Relaxed structures from a DFT study of Re on C's site in C (Fd-3m)

They can include metastable forms and reference structures, such as a clean host or a free molecule. Learned potentials proposed many of the starting structures, and made any amorphous part.

A periodic cell (C255Re, charge +1, net moment 2 μB), relaxed in HSE06:
256
Lattice="-7.0907 7.0907 7.0907 7.0907 -7.0907 7.0907 7.0907 7.0907 -7.0907" pbc="T T T"
C 6.201 6.202 -6.198
C 7.085 5.321 -5.316
C 5.317 7.09 -5.314
C 6.201 4.432 -4.431
C 4.432 6.204 -4.429
C 3.549 3.546 -3.544
C 7.086 3.546 -3.546
C 5.317 5.318 -3.545
C 3.55 7.096 -3.544
C 2.667 2.662 -2.656
C 9.73 2.659 -2.659
C 4.434 4.432 -2.659
C 7.971 4.434 -2.662
C 2.669 6.215 -2.658
C 6.203 6.204 -2.661
C 4.433 7.979 -2.66
C 3.549 1.774 -1.772
C 7.086 1.772 -1.772
C 5.318 3.541 -1.777
C 8.856 3.547 -1.771
C 1.791 3.554 -1.763
C 3.55 5.321 -1.773
C 7.089 5.315 -1.777
C 1.775 7.096 -1.773
C 5.318 7.09 -1.776
C 3.544 8.864 -1.776
C 10.583 1.76 -1.719
C 2.664 0.889 -0.883
C 6.201 0.887 -0.886
C 4.434 2.658 -0.886
C 7.971 2.656 -0.883
C 2.669 4.437 -0.881
C 6.204 4.421 -0.897
C 0.891 6.215 -0.881
C 4.434 6.202 -0.892
C 2.656 7.98 -0.892
C 9.71 0.88 -0.846
C 0.925 2.666 -0.846
C 0.001 -0.001 0.007
C 3.546 0.005 -0.003
C 7.085 0.001 0.003
C 10.627 -0.009 0.019
C 1.792 1.775 0.02
C 5.317 1.773 0
C 8.843 1.77 0.02
C 3.55 3.544 0.003
C 7.089 3.54 -0.003
C 0.008 3.554 0.019
C 1.776 5.322 0.004
C 5.32 5.298 -0.019
C -0.002 7.096 0.003
C 3.543 7.089 -0.007
C 1.752 8.866 -0.019
C 6.21 6.165 0.847
C 2.619 9.756 0.847
C 2.653 -0.876 0.881
C 6.201 -0.88 0.884
C 9.744 -0.892 0.897
C 0.888 0.889 0.893
C 4.432 0.889 0.887
C 7.966 0.886 0.897
C 11.519 0.883 0.895
C -0.884 2.662 0.895
C 2.669 2.659 0.897
C 6.203 2.657 0.887
C 9.747 2.656 0.893
C 0.891 4.437 0.897
C 4.434 4.426 0.884
C 7.982 4.421 0.881
C -0.887 6.215 0.897
C 2.66 6.206 0.888
C 0.88 7.98 0.884
C 4.431 7.977 0.868
C 0.876 11.528 0.881
C 5.33 7.038 1.72
C 3.492 8.876 1.72
C 3.536 -1.754 1.764
C 7.092 -1.766 1.772
C 10.637 -1.776 1.778
C 1.769 0.005 1.774
C 5.317 0.004 1.772
C 8.86 0.001 1.778
C 0 1.774 1.777
C 3.55 1.774 1.778
C 7.085 1.772 1.778
C 10.635 1.772 1.777
C -1.772 3.546 1.777
C 1.775 3.544 1.778
C 5.318 3.541 1.772
C 8.866 3.54 1.774
C -0.002 5.321 1.778
C 3.543 5.311 1.772
C 7.099 5.299 1.764
C -1.772 7.096 1.778
C 1.765 7.089 1.772
C -0.005 8.864 1.772
C -1.774 10.631 1.778
C 1.754 10.645 1.764
C 9.755 -2.656 2.662
C 2.619 -2.619 2.653
C 6.204 -2.64 2.66
C 0.875 -0.876 2.659
C 4.428 -0.878 2.656
C 7.979 -0.88 2.662
C -0.889 0.888 2.661
C 2.659 0.889 2.66
C 6.202 0.888 2.661
C 9.749 0.887 2.662
C -2.658 2.657 2.661
C 0.886 2.658 2.662
C 4.433 2.657 2.661
C 7.976 2.657 2.66
C -0.888 4.432 2.662
C 2.656 4.426 2.662
C 6.207 4.423 2.656
C -2.657 6.204 2.66
C 0.88 6.202 2.662
C 4.431 6.186 2.66
C -0.889 7.979 2.661
C 2.64 7.977 2.66
C -2.658 9.748 2.661
C 0.877 9.753 2.656
C 3.492 -3.492 3.533
C 1.752 -1.753 3.543
C 5.317 -1.761 3.546
C 8.883 -1.753 3.548
C -0.005 0.005 3.545
C 3.544 0.004 3.545
C 7.091 0.004 3.547
C -1.773 1.773 3.546
C 1.772 1.773 3.546
C 5.317 1.773 3.546
C 8.863 1.773 3.546
C -3.541 3.541 3.545
C -0.005 3.541 3.547
C 3.544 3.541 3.547
C 7.091 3.541 3.545
C -1.773 5.318 3.546
C 1.752 5.298 3.548
C 5.317 5.306 3.546
C -3.542 7.09 3.545
C -0.005 7.09 3.547
C -1.773 8.863 3.546
C 1.76 8.863 3.546
C 7.143 -3.492 3.558
C 3.492 7.038 3.558
C 4.431 -2.64 4.432
C 8.016 -2.619 4.439
C 2.656 -0.88 4.429
C 6.207 -0.878 4.435
C 0.886 0.887 4.43
C 4.433 0.888 4.43
C 7.976 0.889 4.431
C -0.889 2.657 4.43
C 2.659 2.657 4.431
C 6.202 2.657 4.43
C 9.749 2.658 4.43
C -2.659 4.432 4.43
C 0.875 4.421 4.432
C 4.428 4.423 4.435
C 7.979 4.426 4.429
C -4.426 6.202 4.429
C -0.889 6.204 4.431
C 2.619 6.165 4.439
C 6.204 6.186 4.432
C -2.658 7.979 4.43
C 0.877 7.974 4.435
C -0.889 9.748 4.43
C 6.38 -4.255 4.609
C 4.255 7.8 4.609
C 3.543 -1.766 5.32
C 7.099 -1.754 5.327
C 1.775 0.001 5.313
C 5.318 0.004 5.319
C 0 1.772 5.314
C 3.55 1.772 5.314
C 7.085 1.774 5.314
C -1.774 3.546 5.314
C 1.769 3.54 5.317
C 5.317 3.541 5.319
C 8.86 3.544 5.313
C -3.545 5.321 5.313
C -0.006 5.315 5.317
C 3.536 5.299 5.327
C 7.092 5.311 5.32
C -5.312 7.089 5.32
C -1.774 7.096 5.314
C 1.754 7.082 5.327
C 7.143 -5.305 5.371
C 5.33 -3.492 5.371
C 5.305 7.038 5.371
C 6.204 -6.204 6.224
C 4.431 -4.432 6.224
C 2.66 -2.661 6.203
C 6.21 -2.619 6.244
C 0.891 -0.892 6.195
C 4.434 -0.88 6.207
C -0.884 0.883 6.196
C 2.669 0.886 6.194
C 6.203 0.889 6.205
C -2.663 2.662 6.196
C 0.888 2.656 6.199
C 4.432 2.657 6.205
C 7.966 2.659 6.194
C -4.438 4.437 6.194
C -0.89 4.434 6.199
C 2.653 4.421 6.21
C 6.201 4.426 6.207
C -2.66 6.215 6.194
C 0.876 6.199 6.21
C 4.425 6.165 6.244
C 5.317 -5.318 7.103
C 3.543 -3.544 7.098
C 1.776 -1.776 7.088
C 5.32 -1.753 7.111
C 0.008 -0.009 7.073
C 3.55 0.001 7.088
C -1.773 1.773 7.079
C 1.792 1.77 7.071
C 5.317 1.773 7.091
C 0.001 3.547 7.084
C 3.546 3.54 7.094
C 7.085 3.544 7.088
C -3.555 3.554 7.072
C -5.322 5.322 7.088
C -1.776 5.338 7.071
C 1.769 5.315 7.095
C 5.315 5.298 7.111
C 0.925 0.88 7.938
C -2.666 4.471 7.938
C 4.434 -2.656 7.983
C 2.669 -0.892 7.972
C 4.434 0.887 7.978
C -0.887 2.659 7.959
C 2.664 2.656 7.975
C 6.201 2.658 7.978
C 0.884 4.43 7.979
C 4.431 4.421 7.988
C 0.052 1.76 8.811
C -1.786 3.598 8.811
C 3.55 -1.776 8.865
C 1.791 -0.009 8.855
C 3.549 1.772 8.863
C 1.779 3.547 8.862
C -0.71 0.71 9.574
C -2.836 2.836 9.573
C 2.669 -2.67 9.75
C 0.925 -0.926 9.744
C 2.667 0.883 9.747
C 0.905 2.659 9.75
C 1.792 -1.792 10.634
C 0.052 -0.053 10.624
Re -1.773 1.773 10.636
C 1.784 1.773 10.636
C 0.905 0.887 11.523
C 0.884 -0.885 13.294

A periodic cell (C255Re, net moment 1 μB), relaxed in HSE06:
256
Lattice="-7.0907 7.0907 7.0907 7.0907 -7.0907 7.0907 7.0907 7.0907 -7.0907" pbc="T T T"
C 7.089 7.09 -7.087
C 6.2 6.201 -6.199
C 7.085 5.321 -5.317
C 5.316 7.09 -5.315
C 6.202 4.431 -4.431
C 4.432 6.205 -4.429
C 3.547 3.546 -3.544
C 7.088 3.546 -3.546
C 5.317 5.318 -3.545
C 3.551 7.097 -3.544
C 2.664 2.662 -2.657
C 4.433 4.431 -2.66
C 7.972 4.435 -2.662
C 2.671 6.217 -2.659
C 6.203 6.205 -2.661
C 4.434 7.979 -2.66
C 2.66 9.749 -2.66
C 3.547 1.774 -1.773
C 5.319 3.539 -1.779
C 8.859 3.546 -1.774
C 1.789 3.556 -1.764
C 3.55 5.321 -1.773
C 7.089 5.315 -1.778
C 1.777 7.097 -1.772
C 5.319 7.09 -1.775
C 3.545 8.865 -1.775
C 10.591 1.757 -1.728
C 2.662 0.89 -0.885
C 6.202 0.887 -0.887
C 9.714 0.882 -0.851
C 13.29 0.885 -0.875
C 0.921 2.663 -0.851
C 4.433 2.658 -0.887
C 7.973 2.656 -0.885
C 2.668 4.437 -0.881
C 6.204 4.419 -0.899
C 0.892 6.216 -0.88
C 4.435 6.201 -0.891
C 2.658 7.98 -0.89
C 3.545 0.006 -0.004
C 7.086 0.002 0.003
C 10.628 -0.01 0.017
C 1.79 1.776 0.018
C 5.317 1.773 -0.001
C 8.845 1.769 0.018
C 3.549 3.544 0.003
C 7.09 3.539 -0.004
C 0.007 3.556 0.017
C 1.776 5.322 0.004
C 5.321 5.295 -0.021
C 0 7.097 0.005
C 3.546 7.09 -0.003
C 7.098 7.08 -0.016
C 1.755 8.867 -0.017
C 6.208 6.159 0.846
C 2.652 -0.874 0.88
C 6.201 -0.879 0.883
C 9.744 -0.891 0.896
C 0.886 0.89 0.89
C 4.431 0.889 0.886
C 7.967 0.887 0.896
C 11.52 0.883 0.892
C -0.885 2.662 0.892
C 2.668 2.659 0.896
C 6.204 2.656 0.886
C 9.748 2.656 0.89
C 0.891 4.437 0.896
C 4.434 4.424 0.883
C 7.983 4.42 0.88
C -0.887 6.217 0.899
C 2.661 6.206 0.889
C 0.882 7.98 0.886
C 4.436 7.976 0.875
C -0.889 9.749 0.888
C 2.623 9.754 0.851
C 0.876 11.527 0.882
C 5.338 7.03 1.72
C 3.5 8.879 1.728
C 3.535 -1.751 1.763
C 7.091 -1.764 1.773
C 10.636 -1.776 1.778
C 1.767 0.006 1.773
C 5.316 0.005 1.772
C 8.861 0.002 1.777
C -0.001 1.774 1.775
C 3.549 1.774 1.777
C 7.086 1.772 1.777
C 10.636 1.771 1.775
C -1.772 3.546 1.775
C 1.774 3.544 1.777
C 5.319 3.54 1.772
C 8.867 3.539 1.773
C -0.001 5.321 1.778
C 3.544 5.31 1.773
C 7.1 5.296 1.763
C -1.772 7.097 1.779
C 1.768 7.09 1.774
C -0.003 8.865 1.774
C -1.774 10.63 1.779
C 1.756 10.646 1.765
C 6.375 7.797 2.488
C 9.754 -2.656 2.663
C 2.618 -2.614 2.655
C 6.203 -2.638 2.66
C 0.873 -0.874 2.659
C 4.428 -0.876 2.656
C 7.98 -0.879 2.662
C -0.89 0.889 2.66
C 2.658 0.889 2.659
C 6.202 0.889 2.661
C 9.751 0.887 2.661
C -2.657 2.657 2.66
C 0.884 2.658 2.661
C 4.433 2.657 2.661
C 7.977 2.656 2.659
C -0.888 4.431 2.661
C 2.655 4.424 2.662
C 6.207 4.422 2.656
C -2.658 6.205 2.66
C 0.881 6.201 2.663
C 4.432 6.184 2.66
C 8.017 6.159 2.655
C -0.888 7.979 2.662
C 2.647 7.976 2.664
C -2.659 9.747 2.662
C 0.88 9.753 2.657
C 3.491 -3.485 3.525
C 5.317 -1.759 3.546
C 1.75 -1.749 3.542
C 8.885 -1.749 3.55
C -0.007 0.006 3.544
C 3.544 0.005 3.545
C 7.091 0.005 3.547
C -1.773 1.773 3.546
C 1.771 1.773 3.546
C 5.317 1.773 3.546
C 8.864 1.773 3.546
C -3.54 3.539 3.544
C -0.007 3.539 3.547
C 3.544 3.54 3.547
C 7.091 3.54 3.545
C -1.773 5.318 3.546
C 1.75 5.295 3.55
C 5.317 5.304 3.546
C 8.885 5.295 3.542
C 7.144 7.03 3.525
C -3.543 7.09 3.545
C -0.003 7.09 3.547
C -1.773 8.863 3.546
C 1.766 8.863 3.546
C 7.144 -3.485 3.566
C 3.491 7.03 3.566
C 4.432 -2.638 4.431
C 8.017 -2.614 4.437
C 2.655 -0.879 4.429
C 6.207 -0.876 4.435
C 0.884 0.887 4.43
C 4.433 0.889 4.43
C 7.977 0.889 4.432
C -0.89 2.657 4.431
C 2.658 2.656 4.432
C 6.202 2.657 4.43
C -2.659 4.431 4.43
C 0.873 4.419 4.432
C 4.428 4.422 4.435
C 7.98 4.424 4.429
C -4.427 6.201 4.428
C -0.889 6.205 4.431
C 2.618 6.159 4.437
C 6.203 6.184 4.431
C -2.659 7.979 4.429
C 0.88 7.974 4.434
C -0.888 9.747 4.429
C 2.647 9.751 4.427
C 6.375 -4.251 4.603
C 4.26 7.797 4.603
C 3.544 -1.764 5.319
C 7.1 -1.751 5.328
C 1.774 0.002 5.314
C 5.319 0.005 5.319
C -0.001 1.771 5.316
C 3.549 1.772 5.314
C 7.086 1.774 5.314
C -1.774 3.546 5.316
C 1.767 3.539 5.319
C 5.316 3.54 5.32
C 8.861 3.544 5.314
C -3.545 5.321 5.313
C -0.006 5.315 5.317
C 3.535 5.296 5.328
C 7.091 5.31 5.319
C -5.315 7.09 5.317
C -1.774 7.097 5.312
C 1.756 7.08 5.326
C -0.003 8.862 5.318
C 7.135 -5.302 5.363
C 5.338 -3.485 5.372
C 5.297 7.03 5.372
C 4.436 -4.431 6.216
C 2.661 -2.66 6.202
C 6.208 -2.614 6.245
C 0.891 -0.891 6.195
C 4.434 -0.879 6.208
C -0.885 0.883 6.199
C 2.668 0.887 6.195
C 6.204 0.889 6.206
C -2.662 2.662 6.199
C 0.886 2.656 6.201
C 4.431 2.656 6.206
C 7.967 2.659 6.195
C -4.437 4.437 6.195
C -0.89 4.435 6.2
C 2.652 4.42 6.211
C 6.201 4.424 6.208
C -2.66 6.217 6.192
C 0.876 6.199 6.209
C 4.427 6.159 6.245
C 7.974 6.206 6.202
C 5.317 -5.318 7.097
C 3.546 -3.545 7.095
C 1.776 -1.777 7.087
C 5.321 -1.749 7.113
C 3.549 0.002 7.089
C -1.773 1.773 7.085
C 1.79 1.769 7.074
C 5.317 1.773 7.092
C -0.002 3.546 7.087
C 3.545 3.539 7.096
C 7.086 3.544 7.089
C -3.554 3.556 7.074
C -5.323 5.322 7.087
C -1.777 5.341 7.069
C 1.768 5.314 7.095
C 5.314 5.295 7.113
C 0.921 0.882 7.942
C -2.664 4.477 7.936
C 4.435 -2.656 7.982
C 2.668 -0.891 7.972
C 4.433 0.887 7.979
C -0.891 2.66 7.966
C 2.662 2.656 7.977
C 0.883 4.43 7.98
C 4.431 4.419 7.99
C 0.044 1.757 8.819
C -1.794 3.606 8.81
C 3.55 -1.776 8.864
C 1.789 -0.01 8.856
C 3.547 1.771 8.864
C 1.776 3.546 8.865
C -2.83 2.839 9.579
C 2.671 -2.672 9.75
C 2.664 0.883 9.748
C 0.897 2.66 9.755
Re -1.773 1.773 10.636
C 1.778 1.773 10.636
C 0.897 0.885 11.518

A periodic cell (C255Re, charge -1), relaxed in HSE06:
256
Lattice="-7.0907 7.0907 7.0907 7.0907 -7.0907 7.0907 7.0907 7.0907 -7.0907" pbc="T T T"
C 6.201 6.202 -6.199
C 7.084 5.322 -5.317
C 5.316 7.09 -5.315
C 6.202 4.431 -4.431
C 4.432 6.205 -4.43
C 3.547 3.545 -3.544
C 7.088 3.545 -3.547
C 5.318 5.318 -3.545
C 3.551 7.097 -3.544
C 2.664 2.661 -2.656
C 4.433 4.431 -2.66
C 7.972 4.434 -2.662
C 2.671 6.217 -2.659
C 6.203 6.205 -2.661
C 4.434 7.979 -2.66
C 3.547 1.774 -1.772
C 7.088 1.771 -1.772
C 5.319 3.539 -1.779
C 8.859 3.544 -1.774
C 1.79 3.555 -1.763
C 3.551 5.322 -1.773
C 7.09 5.314 -1.778
C 1.776 7.096 -1.773
C 5.319 7.09 -1.775
C 3.545 8.865 -1.775
C 10.583 1.749 -1.72
C 2.663 0.889 -0.884
C 6.202 0.887 -0.887
C 4.433 2.658 -0.887
C 7.972 2.656 -0.884
C 2.669 4.437 -0.881
C 6.204 4.419 -0.899
C 0.891 6.214 -0.881
C 4.434 6.202 -0.891
C 2.656 7.98 -0.891
C 9.708 0.883 -0.845
C 0.927 2.662 -0.845
C -0.002 0.001 0.004
C 3.545 0.006 -0.004
C 7.084 0 0.004
C 10.626 -0.01 0.018
C 1.794 1.777 0.022
C 5.318 1.772 0
C 8.841 1.768 0.022
C 3.551 3.545 0.004
C 7.09 3.539 -0.004
C 0.009 3.555 0.018
C 1.777 5.323 0.005
C 5.322 5.296 -0.022
C -0.001 7.096 0.004
C 3.546 7.092 -0.003
C 1.75 8.868 -0.022
C 6.207 6.163 0.845
C 2.617 9.752 0.845
C 2.653 -0.876 0.881
C 6.201 -0.882 0.884
C 9.744 -0.892 0.897
C 0.888 0.889 0.891
C 4.432 0.888 0.887
C 7.964 0.886 0.899
C 11.519 0.884 0.892
C -0.884 2.661 0.892
C 2.671 2.658 0.899
C 6.203 2.657 0.887
C 9.747 2.656 0.891
C 0.891 4.437 0.897
C 4.434 4.427 0.884
C 7.982 4.421 0.881
C -0.887 6.217 0.899
C 2.662 6.207 0.89
C 0.881 7.98 0.884
C 4.434 7.979 0.877
C 0.876 11.528 0.881
C 5.341 7.038 1.72
C 3.492 8.887 1.72
C 3.535 -1.755 1.763
C 7.089 -1.769 1.774
C 10.636 -1.777 1.779
C 1.768 0.006 1.773
C 5.316 0.002 1.773
C 8.859 0 1.779
C 0 1.774 1.775
C 3.551 1.774 1.779
C 7.084 1.771 1.779
C 10.636 1.771 1.775
C -1.772 3.545 1.775
C 1.776 3.545 1.779
C 5.319 3.543 1.773
C 8.867 3.539 1.773
C -0.001 5.322 1.779
C 3.546 5.314 1.774
C 7.1 5.3 1.763
C -1.772 7.097 1.779
C 1.769 7.092 1.774
C -0.003 8.865 1.773
C -1.775 10.63 1.779
C 1.754 10.646 1.763
C 9.754 -2.657 2.662
C 2.617 -2.618 2.656
C 6.201 -2.649 2.662
C 0.873 -0.874 2.66
C 4.429 -0.881 2.657
C 7.979 -0.882 2.662
C -0.889 0.889 2.66
C 2.659 0.888 2.66
C 6.201 0.887 2.662
C 9.75 0.887 2.661
C -2.657 2.656 2.66
C 0.885 2.658 2.661
C 4.434 2.658 2.662
C 7.976 2.657 2.66
C -0.888 4.431 2.661
C 2.656 4.427 2.662
C 6.206 4.426 2.657
C -2.658 6.205 2.66
C 0.881 6.202 2.662
C 4.434 6.194 2.662
C -0.888 7.979 2.662
C 2.649 7.979 2.662
C -2.658 9.747 2.662
C 0.881 9.752 2.657
C 3.492 -3.493 3.522
C 1.75 -1.751 3.541
C 5.318 -1.768 3.546
C -0.007 0.006 3.544
C 3.545 0.002 3.544
C 7.09 0.002 3.547
C -1.773 1.772 3.546
C 1.772 1.772 3.546
C 5.318 1.772 3.546
C 8.863 1.772 3.546
C -3.54 3.539 3.544
C -0.007 3.539 3.547
C 3.545 3.543 3.547
C 7.09 3.543 3.544
C -1.773 5.318 3.546
C 5.318 5.313 3.546
C -3.543 7.09 3.544
C -0.003 7.09 3.547
C -1.773 8.863 3.546
C 1.767 8.863 3.546
C 7.143 -3.493 3.569
C 8.885 -1.751 3.55
C 1.75 5.296 3.55
C 3.492 7.038 3.569
C 4.434 -2.649 4.429
C 8.018 -2.618 4.435
C 2.656 -0.882 4.429
C 6.206 -0.881 4.434
C 0.885 0.887 4.43
C 4.434 0.887 4.429
C 7.976 0.888 4.431
C -0.889 2.656 4.431
C 2.659 2.657 4.431
C 6.201 2.658 4.429
C 9.75 2.658 4.43
C -2.659 4.431 4.43
C 0.873 4.419 4.432
C 4.429 4.426 4.434
C 7.979 4.427 4.429
C -4.427 6.202 4.429
C -0.889 6.205 4.431
C 2.617 6.163 4.435
C 6.201 6.194 4.429
C -2.658 7.979 4.429
C 0.881 7.974 4.434
C -0.888 9.747 4.429
C 2.649 9.747 4.429
C 6.375 -4.26 4.603
C 4.26 7.805 4.603
C 3.546 -1.769 5.317
C 7.1 -1.755 5.328
C 1.776 0 5.312
C 5.319 0.002 5.318
C 0 1.771 5.316
C 3.551 1.771 5.312
C 7.084 1.774 5.312
C -1.774 3.545 5.316
C 1.768 3.539 5.318
C 5.316 3.543 5.318
C 8.859 3.545 5.312
C -3.545 5.322 5.312
C -0.006 5.314 5.318
C 3.535 5.3 5.328
C 7.089 5.314 5.317
C -5.315 7.092 5.317
C -1.775 7.097 5.312
C 1.754 7.081 5.328
C 7.143 -5.295 5.371
C 5.341 -3.493 5.371
C 5.294 7.038 5.371
C 6.201 -6.202 6.214
C 4.434 -4.435 6.214
C 2.662 -2.662 6.201
C 6.207 -2.618 6.246
C 0.891 -0.892 6.194
C 4.434 -0.882 6.207
C -0.884 0.884 6.199
C 2.671 0.886 6.192
C 6.203 0.888 6.204
C -2.662 2.661 6.199
C 0.888 2.656 6.2
C 4.432 2.657 6.204
C 7.964 2.658 6.192
C -4.437 4.437 6.194
C -0.89 4.434 6.2
C 2.653 4.421 6.21
C 6.201 4.427 6.207
C -2.659 6.217 6.192
C 0.876 6.199 6.21
C 4.428 6.163 6.246
C 5.318 -5.318 7.096
C 3.546 -3.547 7.095
C 1.777 -1.778 7.086
C 5.322 -1.751 7.113
C 0.009 -0.01 7.073
C 3.551 0 7.087
C -1.773 1.772 7.086
C 1.794 1.768 7.069
C 5.318 1.772 7.091
C -0.002 3.544 7.087
C 3.545 3.539 7.095
C 7.084 3.545 7.087
C -3.556 3.555 7.073
C -5.323 5.323 7.086
C -1.778 5.34 7.069
C 1.767 5.313 7.096
C 5.313 5.296 7.113
C 0.927 0.883 7.936
C -2.662 4.473 7.936
C 4.434 -2.657 7.982
C 2.669 -0.892 7.972
C 4.433 0.887 7.978
C -0.889 2.656 7.968
C 2.663 2.656 7.975
C 6.202 2.658 7.978
C 0.883 4.428 7.98
C 4.432 4.419 7.99
C 0.052 1.749 8.811
C -1.797 3.598 8.811
C 3.551 -1.777 8.864
C 1.79 -0.01 8.854
C 3.547 1.771 8.864
C 1.776 3.544 8.865
C -0.715 0.715 9.578
C -2.831 2.83 9.579
C 0.927 -0.928 9.747
C 2.664 0.884 9.747
C 2.671 -2.672 9.75
C 0.896 2.656 9.753
C 1.794 -1.795 10.631
C 0.052 -0.053 10.613
Re -1.773 1.772 10.636
C 1.777 1.772 10.636
C 0.896 0.889 11.52
C 0.883 -0.883 13.292
